Relaxed structures from a DFT study of C on O's site next to F on O's site in In2O3 (Ia-3)

They can include metastable forms and reference structures, such as a clean host or a free molecule. Learned potentials proposed many of the starting structures, and made any amorphous part.

A periodic cell (CFIn64O94, charge +3), relaxed in HSE06:
160
Lattice="-10.1395 0 10.1395 -10.1395 0 -10.1395 0 -10.1395 -10.1395" pbc="T T T"
O -8.94 -9.024 -16.776
O -11.696 -8.948 -16.322
In -10.131 -7.616 -15.549
In -7.609 -9.845 -15.271
O -13.659 -8.966 -14.094
O -8.979 -8.605 -13.994
O -11.253 -6.689 -13.978
O -6.155 -9.115 -13.773
In -7.323 -7.629 -12.938
In -12.685 -7.654 -12.658
In -10.585 -5.106 -12.665
O -8.916 -6.602 -11.802
O -11.405 -9.134 -11.627
O -3.953 -8.573 -11.368
O -6.192 -6.616 -11.365
O -8.377 -8.656 -11.311
O -14.147 -8.604 -11.346
O -11.257 -3.52 -11.334
O -11.744 -6.25 -11.217
C -9.168 -7.669 -11.116
In -12.823 -9.901 -10.2
In -2.522 -9.798 -10.141
In -12.718 -4.674 -10.135
In -7.497 -5.374 -10.035
In -15.232 -7.585 -9.811
In -10.816 -7.609 -9.786
In -5.026 -7.601 -9.829
In -10.146 -2.525 -9.792
O -13.686 -6.238 -9.052
O -16.759 -8.942 -9.049
O -6.676 -8.916 -9.025
O -3.473 -6.265 -9.02
O -8.558 -3.849 -9.036
O -11.706 -1.197 -9.029
O -1.114 -8.578 -8.949
O -8.955 -6.546 -8.876
O -14.111 -3.472 -8.941
O -13.956 -9.033 -8.586
O -3.894 -9.02 -8.59
O -16.423 -6.17 -8.573
O -6.175 -6.18 -8.583
O -11.336 -3.957 -8.573
O -8.934 -1.11 -8.573
In -5.412 -10.129 -7.596
In -17.745 -7.601 -7.618
In -12.672 -7.566 -7.62
In -2.522 -7.613 -7.605
In -7.497 -7.499 -7.581
In -14.882 -5.052 -7.623
In -4.675 -5.065 -7.582
In -9.79 -5.025 -7.575
In -12.678 -2.527 -7.606
In -7.588 -2.532 -7.612
In -10.478 -0.005 -7.61
F -8.885 -9.095 -6.733
O -11.313 -6.163 -6.597
O -1.199 -6.18 -6.617
O -16.41 -3.95 -6.636
O -6.261 -3.982 -6.641
O -14.03 -1.114 -6.64
O -11.563 -8.969 -6.268
O -16.305 -8.588 -6.313
O -3.96 -6.661 -6.259
O -14.041 -6.634 -6.312
O -9.002 -3.523 -6.254
O -11.254 -1.574 -6.277
O -6.24 -8.585 -6.238
O -18.72 -6.275 -6.175
O -13.656 -3.879 -6.191
O -3.499 -3.884 -6.165
O -6.615 -1.219 -6.202
O -8.563 -6.328 -6.14
In -15.216 -2.553 -5.416
In -5.067 -2.543 -5.411
In -10.158 -7.533 -5.348
In -12.671 -5.385 -5.064
In -2.545 -5.447 -5.059
In -17.747 -4.736 -5.083
In -12.697 -0.346 -5.097
In -7.507 -9.869 -4.953
In -7.592 -4.718 -5.048
In -15.092 -7.661 -4.832
In -5.064 -7.597 -4.706
In -10.149 -2.548 -4.744
O -16.641 -6.26 -4.091
O -13.551 -8.945 -3.996
O -9.002 -8.637 -3.977
O -6.631 -6.261 -3.951
O -11.697 -3.877 -3.952
O -8.603 -1.192 -3.96
O -1.584 -3.905 -3.946
O -16.357 -3.519 -3.872
O -6.185 -3.485 -3.867
O -14.118 -1.586 -3.889
O -3.939 -1.574 -3.882
O -11.239 -6.613 -3.838
O -6.257 -9.01 -3.469
O -13.987 -6.207 -3.531
O -3.865 -6.198 -3.479
O -8.939 -3.924 -3.485
O -11.381 -1.134 -3.54
O -19.094 -4.099 -3.411
In -15.507 -5.062 -2.574
In -12.697 -2.564 -2.565
In -14.893 -0.042 -2.556
In -9.903 -0.006 -2.613
In -12.653 -7.591 -2.524
In -7.609 -7.586 -2.533
In -5.418 -5.055 -2.531
In -10.466 -5.046 -2.513
In -17.773 -2.579 -2.507
In -7.602 -2.487 -2.541
In -2.54 -2.54 -2.53
In -4.671 -0.025 -2.546
O -11.328 -9.022 -1.572
O -8.941 -6.185 -1.57
O -14.006 -3.981 -1.566
O -3.896 -3.931 -1.568
O -16.429 -1.149 -1.58
O -6.278 -1.052 -1.549
O -8.575 -8.946 -1.155
O -6.193 -6.601 -1.198
O -11.238 -3.458 -1.199
O -19.178 -1.572 -1.193
O -9.028 -1.364 -1.165
O -11.689 -6.245 -1.107
O -16.782 -3.916 -1.12
O -6.665 -3.825 -1.113
O -13.699 -1.27 -1.145
O -3.501 -1.194 -1.113
In -10.135 -7.602 -0.341
In -15.237 -2.569 -0.346
In -5.082 -2.518 -0.343
In -7.613 -5.389 -0.001
In -12.658 -4.722 0.003
In -17.745 -0.341 -0.013
In -7.565 -0.366 0.064
In -10.132 -2.509 0.322
O -8.589 -3.837 1.113
O -11.712 -1.111 1.118
O -9.033 -6.614 1.195
O -14.089 -3.506 1.19
O -16.312 -1.566 1.183
O -6.195 -1.562 1.221
O -11.328 -3.905 1.563
O -8.961 -1.091 1.611
In -9.812 -5.068 2.538
In -12.703 -2.562 2.542
In -15.539 -0.007 2.509
In -7.607 -2.554 2.557
In -10.534 -0.159 2.595
O -13.991 -1.108 3.498
O -9.029 -3.515 3.908
O -11.266 -1.635 3.904
O -6.647 -1.191 3.961
In -12.652 -0.372 5.073
In -10.144 -2.601 5.461
O -8.58 -1.259 6.195
O -11.323 -1.145 6.634
In -9.804 -0.017 7.607

A periodic cell (CFIn64O94, charge +1), relaxed in HSE06:
160
Lattice="-10.1395 0 10.1395 -10.1395 0 -10.1395 0 -10.1395 -10.1395" pbc="T T T"
O -8.926 -9.026 -16.777
O -11.667 -8.942 -16.32
In -10.122 -7.599 -15.546
In -7.607 -9.803 -15.201
O -13.624 -8.946 -14.087
O -9.018 -8.578 -14.018
O -11.248 -6.632 -14.007
O -6.258 -9.043 -13.629
In -9.802 -10.129 -12.662
In -12.669 -7.599 -12.67
In -7.602 -7.592 -12.684
In -10.476 -5.07 -12.665
O -11.344 -9.027 -11.704
O -8.943 -6.178 -11.694
O -8.58 -8.902 -11.281
O -14.115 -8.558 -11.339
O -3.92 -8.586 -11.343
O -6.167 -6.636 -11.345
O -11.254 -3.504 -11.33
O -11.703 -6.267 -11.245
In -10.154 -7.609 -10.476
In -12.722 -9.787 -10.169
In -7.597 -5.417 -10.154
In -2.482 -9.797 -10.144
In -12.666 -4.732 -10.136
In -15.231 -7.59 -9.8
In -4.996 -7.578 -9.824
In -10.125 -2.543 -9.804
O -16.799 -8.932 -9.038
O -6.417 -8.929 -9.026
O -11.34 -8.565 -8.964
O -1.047 -8.573 -8.954
O -3.487 -6.267 -9.011
O -13.674 -6.246 -9.027
O -8.575 -3.9 -9.019
O -14.085 -3.488 -8.967
O -11.675 -1.201 -9.033
O -9.007 -6.683 -8.938
O -14.037 -9.024 -8.565
O -3.76 -9.013 -8.564
O -16.424 -6.162 -8.569
O -6.252 -6.156 -8.595
O -11.326 -3.971 -8.571
O -8.928 -1.134 -8.58
In -7.514 -7.614 -7.655
In -17.748 -7.598 -7.604
In -12.703 -7.583 -7.619
In -2.475 -7.591 -7.604
In -9.791 -5.106 -7.62
In -4.735 -5.086 -7.578
In -14.904 -5.032 -7.62
In -7.606 -2.559 -7.605
In -12.64 -2.53 -7.612
In -10.453 -0.006 -7.604
In -5.274 -10.013 -7.486
O -8.448 -9.502 -7.05
O -16.459 -3.882 -6.661
O -11.353 -6.183 -6.632
O -1.176 -6.172 -6.624
O -6.284 -3.976 -6.604
O -13.913 -1.098 -6.635
O -16.327 -8.583 -6.262
O -14.107 -6.628 -6.273
O -3.917 -6.634 -6.259
O -11.197 -1.576 -6.263
O -11.579 -8.966 -6.201
O -6.13 -8.488 -6.224
O -8.584 -6.392 -6.197
O -18.702 -6.267 -6.192
O -13.657 -3.877 -6.214
O -3.543 -3.882 -6.154
O -9.026 -3.575 -6.249
O -6.667 -1.212 -6.179
In -10.193 -7.547 -5.378
In -15.159 -2.548 -5.4
In -5.102 -2.531 -5.384
In -7.504 -9.822 -5.051
In -12.708 -5.4 -5.072
In -2.525 -5.411 -5.062
In -17.745 -4.733 -5.064
In -7.621 -4.74 -5.052
In -12.625 -0.336 -5.06
In -15.211 -7.616 -4.733
In -5.03 -7.571 -4.692
In -10.122 -2.545 -4.713
O -13.631 -8.944 -3.979
O -8.995 -8.6 -4.019
O -16.774 -6.277 -3.966
O -6.641 -6.246 -3.951
O -11.715 -3.878 -3.975
O -11.272 -6.624 -3.861
O -1.574 -3.879 -3.939
O -16.313 -3.52 -3.883
O -14.071 -1.561 -3.875
O -8.557 -1.194 -3.892
O -6.212 -3.48 -3.827
O -3.984 -1.559 -3.846
O -6.248 -8.994 -3.48
O -14.018 -6.192 -3.509
O -3.873 -6.172 -3.487
O -19.083 -3.954 -3.488
O -8.948 -3.943 -3.471
O -11.317 -1.127 -3.493
In -12.691 -2.539 -2.55
In -12.676 -7.614 -2.539
In -7.598 -7.585 -2.545
In -15.557 -5.073 -2.542
In -10.496 -5.073 -2.541
In -5.423 -5.058 -2.528
In -17.743 -2.541 -2.543
In -7.62 -2.506 -2.457
In -2.524 -2.533 -2.539
In -14.863 -0.001 -2.542
In -4.746 0.001 -2.5
O -11.307 -9.022 -1.592
O -8.943 -6.173 -1.578
O -14.027 -3.957 -1.57
O -3.861 -3.964 -1.585
O -16.41 -1.115 -1.58
O -6.29 -1.08 -1.387
O -8.563 -8.939 -1.175
O -6.201 -6.598 -1.187
O -11.294 -3.538 -1.232
O -19.165 -1.558 -1.208
O -11.711 -6.277 -1.118
O -16.781 -3.873 -1.12
O -6.627 -3.841 -1.067
O -9.072 -1.541 -1.094
O -13.664 -1.197 -1.129
O -3.483 -1.189 -1.122
In -10.121 -7.593 -0.36
In -5.006 -2.551 -0.397
In -15.224 -2.537 -0.348
In -7.62 -5.361 0.025
In -12.711 -4.75 -0.017
In -17.746 -0.343 -0.016
In -7.694 -0.203 0.109
In -10.229 -2.607 0.292
O -11.779 -1.282 1.034
O -8.61 -3.741 1.137
O -9.021 -6.577 1.181
O -14.134 -3.532 1.196
O -16.33 -1.566 1.192
F -5.881 -1.579 1.327
O -11.372 -3.988 1.554
C -8.642 -0.504 2.089
In -9.801 -5.054 2.539
In -12.744 -2.585 2.54
In -10.679 -0.096 2.459
In -15.58 -0.003 2.533
In -7.731 -2.398 2.728
O -14.047 -1.11 3.51
O -9.086 -3.554 3.935
O -11.371 -1.627 3.893
O -6.42 -1.134 4.045
In -12.698 -0.357 5.076
In -10.172 -2.541 5.428
O -8.563 -1.204 6.154
O -11.333 -1.111 6.629
In -9.779 -0.004 7.571

A periodic cell (CFIn64O94, charge -1), relaxed in HSE06:
160
Lattice="-10.1395 0 10.1395 -10.1395 0 -10.1395 0 -10.1395 -10.1395" pbc="T T T"
O -8.959 -9.034 -16.781
O -11.71 -8.952 -16.329
In -10.142 -7.613 -15.559
In -7.602 -9.785 -15.21
O -13.665 -8.942 -14.133
O -11.241 -6.604 -14.054
O -8.998 -8.557 -14.047
O -6.262 -9.02 -13.645
In -14.863 -10.125 -12.68
In -9.789 -10.126 -12.71
In -4.737 -10.133 -12.671
In -12.675 -7.58 -12.715
In -7.603 -7.602 -12.673
In -10.481 -5.07 -12.67
O -11.339 -8.991 -11.936
O -8.96 -6.209 -11.684
O -14.141 -8.533 -11.386
O -8.538 -8.974 -11.304
O -3.959 -8.568 -11.324
O -6.178 -6.626 -11.333
O -11.734 -6.218 -11.315
O -11.261 -3.478 -11.346
In -10.15 -7.639 -10.444
In -12.682 -9.681 -10.207
In -12.686 -4.729 -10.155
In -2.542 -9.798 -10.143
In -7.601 -5.407 -10.135
In -15.231 -7.611 -9.781
In -5.075 -7.607 -9.792
In -10.148 -2.535 -9.8
O -13.7 -6.22 -9.051
O -6.648 -8.951 -9.019
O -16.852 -8.948 -9.028
C -11.266 -8.679 -8.977
O -3.495 -6.265 -9.023
O -8.572 -3.847 -9.036
O -11.714 -1.195 -9.029
O -1.124 -8.581 -8.95
O -8.947 -6.574 -8.915
O -14.103 -3.479 -8.948
O -14.153 -9.006 -8.566
O -3.881 -9.03 -8.575
O -16.429 -6.192 -8.556
O -6.235 -6.189 -8.571
O -11.338 -3.958 -8.586
O -8.956 -1.117 -8.575
In -12.605 -7.616 -7.661
In -10.421 -10.038 -7.59
In -17.761 -7.618 -7.606
In -7.595 -7.595 -7.59
In -2.538 -7.613 -7.608
In -14.859 -5.086 -7.608
In -9.791 -5.071 -7.606
In -4.729 -5.081 -7.599
In -12.678 -2.543 -7.611
In -7.61 -2.534 -7.61
In -10.492 -0.007 -7.609
O -1.197 -6.194 -6.653
O -8.869 -9.023 -6.574
O -11.302 -6.127 -6.576
O -16.399 -3.965 -6.627
O -6.26 -3.948 -6.636
O -14.015 -1.119 -6.635
O -16.344 -8.567 -6.254
O -6.152 -8.574 -6.268
O -14.056 -6.656 -6.283
O -3.946 -6.636 -6.27
O -9.017 -3.5 -6.265
O -11.259 -1.575 -6.274
O -18.711 -6.269 -6.179
O -8.553 -6.264 -6.155
O -13.647 -3.877 -6.185
O -6.635 -1.19 -6.188
O -3.522 -3.899 -6.15
O -11.667 -8.907 -6.004
In -10.126 -7.583 -5.375
In -15.199 -2.542 -5.409
In -5.078 -2.523 -5.41
In -12.667 -5.418 -5.073
In -2.522 -5.423 -5.069
In -17.74 -4.732 -5.059
In -7.602 -4.722 -5.066
In -12.675 -0.348 -5.068
In -7.582 -9.796 -5.049
In -15.198 -7.601 -4.741
In -5.07 -7.598 -4.732
In -10.146 -2.548 -4.732
O -16.765 -6.26 -3.951
O -1.559 -3.856 -3.979
O -8.57 -1.194 -3.966
O -13.67 -8.943 -3.929
O -6.631 -6.259 -3.944
O -11.715 -3.876 -3.941
O -16.319 -3.502 -3.869
O -6.186 -3.498 -3.877
O -14.095 -1.567 -3.864
O -3.953 -1.557 -3.884
O -9.016 -8.567 -3.845
O -11.252 -6.627 -3.833
O -6.27 -9.02 -3.5
O -14.015 -6.173 -3.504
O -3.881 -6.168 -3.524
O -19.08 -3.956 -3.496
O -8.946 -3.955 -3.503
O -11.326 -1.147 -3.527
In -9.801 -10.136 -2.545
In -12.681 -7.605 -2.534
In -7.606 -7.604 -2.527
In -15.544 -5.063 -2.527
In -10.486 -5.076 -2.535
In -5.415 -5.069 -2.531
In -17.74 -2.536 -2.529
In -12.662 -2.519 -2.523
In -7.602 -2.53 -2.542
In -2.536 -2.53 -2.548
O -11.344 -9.034 -1.571
O -8.949 -6.182 -1.558
O -3.888 -3.936 -1.58
O -16.396 -1.115 -1.565
O -6.267 -1.119 -1.562
O -14.005 -3.931 -1.548
O -6.193 -6.636 -1.191
O -11.24 -3.521 -1.184
O -19.166 -1.564 -1.201
O -9.026 -1.584 -1.206
O -8.589 -8.947 -1.118
O -11.713 -6.27 -1.099
O -16.761 -3.87 -1.108
O -6.646 -3.878 -1.116
O -3.507 -1.188 -1.125
O -13.623 -1.15 -1.103
In -10.148 -7.612 -0.346
In -15.19 -2.513 -0.331
In -5.078 -2.529 -0.345
In -7.592 -5.442 0.001
In -12.668 -4.727 0.012
In -17.759 -0.348 -0.004
In -7.635 -0.343 0.006
In -10.038 -2.646 0.316
F -11.83 -1.49 0.938
O -8.529 -3.924 1.139
O -9.043 -6.648 1.194
O -14.074 -3.503 1.218
O -16.332 -1.575 1.192
O -6.206 -1.561 1.195
O -11.305 -3.965 1.582
O -8.991 -1.202 1.561
In -9.781 -5.097 2.549
In -15.576 -0.002 2.534
In -5.415 -0.003 2.537
In -12.668 -2.616 2.618
In -7.595 -2.543 2.553
O -13.996 -1.138 3.495
O -11.23 -1.546 3.789
O -9.021 -3.514 3.885
O -6.628 -1.202 3.964
In -12.671 -0.321 5.067
In -10.136 -2.524 5.395
O -8.569 -1.2 6.184
O -11.328 -1.12 6.608

A periodic cell (CFIn64O94, charge +3), relaxed in DD-r2SCAN (23.2% exact exchange):
160
Lattice="-10.079 0 10.079 -10.079 0 -10.079 0 -10.079 -10.079" pbc="T T T"
O -8.888 -8.972 -16.673
O -11.631 -8.89 -16.217
In -10.074 -7.568 -15.452
In -7.565 -9.785 -15.177
O -13.578 -8.908 -14.004
O -8.929 -8.546 -13.906
O -11.184 -6.651 -13.886
O -6.122 -9.063 -13.688
In -7.285 -7.581 -12.86
In -12.609 -7.607 -12.572
In -10.515 -5.082 -12.577
O -8.861 -6.561 -11.716
O -11.34 -9.082 -11.551
O -14.066 -8.552 -11.271
O -3.937 -8.521 -11.296
O -6.159 -6.579 -11.298
O -11.187 -3.502 -11.262
O -8.328 -8.619 -11.248
O -11.668 -6.22 -11.134
C -9.116 -7.635 -11.041
In -12.749 -9.843 -10.13
In -2.512 -9.739 -10.075
In -12.643 -4.649 -10.068
In -7.468 -5.347 -9.981
In -5.003 -7.553 -9.766
In -10.752 -7.571 -9.706
In -15.144 -7.539 -9.747
In -10.089 -2.509 -9.729
O -16.663 -8.887 -8.992
O -6.644 -8.854 -8.968
O -13.605 -6.204 -8.992
O -3.457 -6.228 -8.964
O -8.512 -3.826 -8.981
O -11.641 -1.191 -8.973
O -1.109 -8.525 -8.887
O -14.033 -3.451 -8.88
O -8.915 -6.508 -8.817
O -13.876 -8.981 -8.526
O -3.874 -8.966 -8.534
O -16.33 -6.129 -8.517
O -6.148 -6.135 -8.531
O -11.275 -3.936 -8.515
O -8.882 -1.101 -8.517
In -17.643 -7.554 -7.568
In -2.512 -7.566 -7.554
In -12.604 -7.524 -7.562
In -14.796 -5.02 -7.571
In -12.607 -2.51 -7.555
In -7.546 -2.517 -7.563
In -10.419 -0.003 -7.56
In -5.384 -10.066 -7.546
In -7.457 -7.451 -7.529
In -9.737 -4.991 -7.522
In -4.652 -5.034 -7.533
F -8.835 -9.033 -6.677
O -11.252 -6.124 -6.553
O -1.197 -6.139 -6.572
O -6.229 -3.96 -6.596
O -16.317 -3.926 -6.595
O -13.949 -1.102 -6.596
O -16.209 -8.534 -6.273
O -13.965 -6.591 -6.269
O -11.5 -8.914 -6.217
O -6.205 -8.531 -6.196
O -3.944 -6.62 -6.218
O -8.952 -3.496 -6.213
O -11.188 -1.563 -6.236
O -6.578 -1.213 -6.158
O -8.516 -6.287 -6.097
O -18.611 -6.238 -6.132
O -13.576 -3.851 -6.146
O -3.479 -3.858 -6.119
In -15.129 -2.534 -5.38
In -5.038 -2.527 -5.373
In -10.1 -7.488 -5.31
In -17.642 -4.706 -5.051
In -12.624 -0.342 -5.06
In -12.599 -5.35 -5.027
In -2.532 -5.413 -5.021
In -7.55 -4.688 -5.012
In -7.469 -9.808 -4.921
In -15.006 -7.615 -4.797
In -5.036 -7.551 -4.671
In -10.091 -2.529 -4.709
O -16.542 -6.221 -4.068
O -13.471 -8.889 -3.967
O -8.954 -8.583 -3.943
O -6.595 -6.224 -3.925
O -1.572 -3.883 -3.916
O -11.629 -3.85 -3.926
O -14.039 -1.574 -3.859
O -3.918 -1.565 -3.852
O -8.553 -1.182 -3.933
O -11.173 -6.572 -3.807
O -16.258 -3.493 -3.845
O -6.149 -3.461 -3.836
O -13.905 -6.167 -3.503
O -8.887 -3.901 -3.458
O -11.316 -1.121 -3.513
O -6.225 -8.957 -3.441
O -3.842 -6.158 -3.449
O -18.976 -4.081 -3.384
In -15.418 -5.029 -2.556
In -9.843 -0.001 -2.59
In -12.581 -7.543 -2.502
In -7.567 -7.539 -2.513
In -10.407 -5.014 -2.493
In -5.387 -5.023 -2.511
In -17.67 -2.562 -2.489
In -12.624 -2.547 -2.545
In -7.56 -2.47 -2.519
In -2.525 -2.527 -2.509
In -14.806 -0.039 -2.534
In -4.645 -0.024 -2.527
O -11.267 -8.97 -1.557
O -8.888 -6.143 -1.556
O -13.924 -3.959 -1.552
O -3.871 -3.911 -1.553
O -16.336 -1.139 -1.566
O -6.244 -1.04 -1.537
O -6.156 -6.561 -1.187
O -11.173 -3.435 -1.189
O -19.069 -1.562 -1.184
O -8.98 -1.36 -1.155
O -8.527 -8.889 -1.14
O -11.622 -6.208 -1.091
O -16.688 -3.892 -1.109
O -6.626 -3.798 -1.099
O -13.62 -1.264 -1.13
O -3.482 -1.189 -1.099
In -10.077 -7.556 -0.333
In -15.15 -2.556 -0.339
In -5.053 -2.501 -0.335
In -7.57 -5.354 0.003
In -12.585 -4.692 0.009
In -17.643 -0.338 -0.008
In -7.524 -0.356 0.063
In -10.075 -2.491 0.324
O -8.54 -3.809 1.107
O -11.644 -1.107 1.117
O -8.985 -6.572 1.194
O -14.011 -3.483 1.191
O -16.216 -1.557 1.182
O -6.159 -1.547 1.217
O -11.264 -3.883 1.559
O -8.905 -1.073 1.606
In -9.756 -5.036 2.528
In -12.627 -2.545 2.533
In -7.564 -2.535 2.543
In -15.449 -0.008 2.499
In -10.471 -0.147 2.582
O -13.908 -1.096 3.482
O -8.979 -3.491 3.886
O -11.195 -1.622 3.883
O -6.613 -1.183 3.942
In -12.577 -0.369 5.048
In -10.087 -2.586 5.433
O -8.533 -1.253 6.158
O -11.259 -1.136 6.601
In -9.749 -0.015 7.567

A periodic cell (CFIn64O94, charge +1), relaxed in DD-r2SCAN (23.2% exact exchange):
160
Lattice="-10.079 0 10.079 -10.079 0 -10.079 0 -10.079 -10.079" pbc="T T T"
O -8.872 -8.973 -16.678
O -11.6 -8.885 -16.22
In -10.063 -7.552 -15.453
In -7.562 -9.743 -15.111
O -13.545 -8.888 -14.008
O -8.968 -8.525 -13.933
O -11.179 -6.593 -13.921
O -6.224 -8.99 -13.548
In -9.743 -10.066 -12.586
In -4.717 -10.075 -12.564
In -12.595 -7.552 -12.595
In -7.558 -7.544 -12.609
In -10.415 -5.039 -12.59
O -11.279 -8.975 -11.633
O -8.888 -6.137 -11.625
O -14.035 -8.506 -11.274
O -3.899 -8.531 -11.276
O -6.127 -6.596 -11.28
O -11.185 -3.481 -11.265
O -8.527 -8.844 -11.213
O -11.634 -6.23 -11.176
In -10.094 -7.563 -10.413
In -12.647 -9.727 -10.106
In -2.468 -9.737 -10.084
In -7.551 -5.383 -10.093
In -12.591 -4.703 -10.076
In -4.967 -7.529 -9.764
In -15.142 -7.543 -9.742
In -10.064 -2.527 -9.747
O -16.7 -8.876 -8.987
O -6.384 -8.876 -8.976
O -13.592 -6.209 -8.976
O -3.464 -6.228 -8.958
O -8.524 -3.874 -8.969
O -11.607 -1.194 -8.982
O -11.269 -8.509 -8.905
O -1.04 -8.52 -8.898
O -8.957 -6.642 -8.884
O -14.005 -3.465 -8.909
O -13.953 -8.97 -8.512
O -3.74 -8.961 -8.513
O -16.328 -6.122 -8.517
O -6.217 -6.12 -8.543
O -11.261 -3.949 -8.521
O -8.874 -1.123 -8.529
In -17.643 -7.551 -7.559
In -7.479 -7.573 -7.612
In -12.629 -7.536 -7.571
In -2.461 -7.544 -7.558
In -9.734 -5.074 -7.575
In -14.813 -5.003 -7.573
In -12.564 -2.515 -7.566
In -7.561 -2.542 -7.56
In -10.392 -0.004 -7.56
In -4.708 -5.055 -7.533
In -5.246 -9.956 -7.446
O -8.441 -9.439 -7.003
O -11.287 -6.141 -6.592
O -1.172 -6.13 -6.584
O -6.249 -3.954 -6.566
O -16.357 -3.864 -6.621
O -13.832 -1.089 -6.597
O -11.521 -8.906 -6.156
O -16.228 -8.529 -6.227
O -6.103 -8.441 -6.193
O -14.026 -6.586 -6.236
O -3.9 -6.597 -6.224
O -8.532 -6.352 -6.158
O -18.59 -6.231 -6.151
O -13.571 -3.852 -6.174
O -8.976 -3.551 -6.215
O -11.129 -1.565 -6.228
O -3.522 -3.856 -6.114
O -6.628 -1.205 -6.141
In -15.067 -2.532 -5.368
In -5.072 -2.515 -5.352
In -10.132 -7.502 -5.346
In -7.469 -9.763 -5.028
In -12.629 -5.365 -5.039
In -2.512 -5.377 -5.032
In -17.639 -4.704 -5.032
In -7.577 -4.713 -5.024
In -12.551 -0.333 -5.029
In -15.121 -7.569 -4.704
In -5.005 -7.527 -4.667
In -10.06 -2.527 -4.686
O -13.551 -8.885 -3.955
O -8.946 -8.547 -3.99
O -11.644 -3.849 -3.95
O -16.673 -6.238 -3.945
O -6.602 -6.21 -3.931
O -1.565 -3.853 -3.919
O -16.213 -3.495 -3.858
O -13.989 -1.55 -3.85
O -8.505 -1.187 -3.874
O -11.2 -6.581 -3.834
O -6.173 -3.459 -3.804
O -3.964 -1.549 -3.82
O -6.216 -8.944 -3.463
O -13.932 -6.149 -3.487
O -3.849 -6.132 -3.467
O -18.967 -3.931 -3.467
O -8.891 -3.921 -3.451
O -11.25 -1.115 -3.472
In -12.6 -7.563 -2.522
In -7.554 -7.539 -2.531
In -15.462 -5.04 -2.525
In -10.432 -5.037 -2.522
In -5.389 -5.027 -2.514
In -17.637 -2.524 -2.529
In -12.611 -2.52 -2.531
In -2.509 -2.516 -2.523
In -14.777 0 -2.529
In -7.574 -2.491 -2.446
O -11.242 -8.967 -1.583
O -8.887 -6.131 -1.568
O -13.938 -3.933 -1.561
O -3.836 -3.942 -1.576
O -16.315 -1.103 -1.572
O -6.252 -1.069 -1.382
O -8.513 -8.882 -1.165
O -6.163 -6.558 -1.183
O -11.218 -3.508 -1.218
O -19.054 -1.548 -1.204
O -11.641 -6.236 -1.107
O -16.68 -3.846 -1.111
O -6.587 -3.815 -1.059
O -9.017 -1.53 -1.095
O -13.583 -1.189 -1.119
O -3.463 -1.182 -1.112
In -10.061 -7.546 -0.356
In -4.977 -2.534 -0.392
In -15.132 -2.52 -0.345
In -7.575 -5.327 0.024
In -12.63 -4.714 -0.013
In -17.641 -0.339 -0.016
In -7.638 -0.203 0.096
In -10.162 -2.574 0.302
O -11.715 -1.268 1.032
O -8.551 -3.717 1.128
O -8.971 -6.537 1.177
O -14.051 -3.508 1.192
O -16.231 -1.556 1.187
F -5.85 -1.571 1.32
O -11.301 -3.958 1.549
C -8.599 -0.529 2.05
In -9.742 -5.022 2.525
In -12.667 -2.565 2.527
In -10.616 -0.083 2.453
In -15.488 -0.002 2.518
In -7.674 -2.392 2.708
O -13.962 -1.099 3.491
O -9.03 -3.532 3.91
O -11.298 -1.612 3.871
O -6.388 -1.131 4.017
In -12.624 -0.351 5.048
In -10.11 -2.524 5.394
O -8.513 -1.198 6.112
O -11.269 -1.099 6.591
In -9.722 -0.001 7.526
